Relaxed crystal structures

Sr3CaO4 (I4/mmm), relaxed in r2SCAN:
{"group": "I4/mmm", "cell": {"a": 5.082, "c": 10.131}, "sites": [["Ca", "2a", 0, 0, 0], ["Sr", "2b", 0, 0, 0.5], ["Sr", "4d", 0, 0.5, 0.25], ["O", "4c", 0, 0.5, 0], ["O", "4e", 0, 0, 0.2386]]}
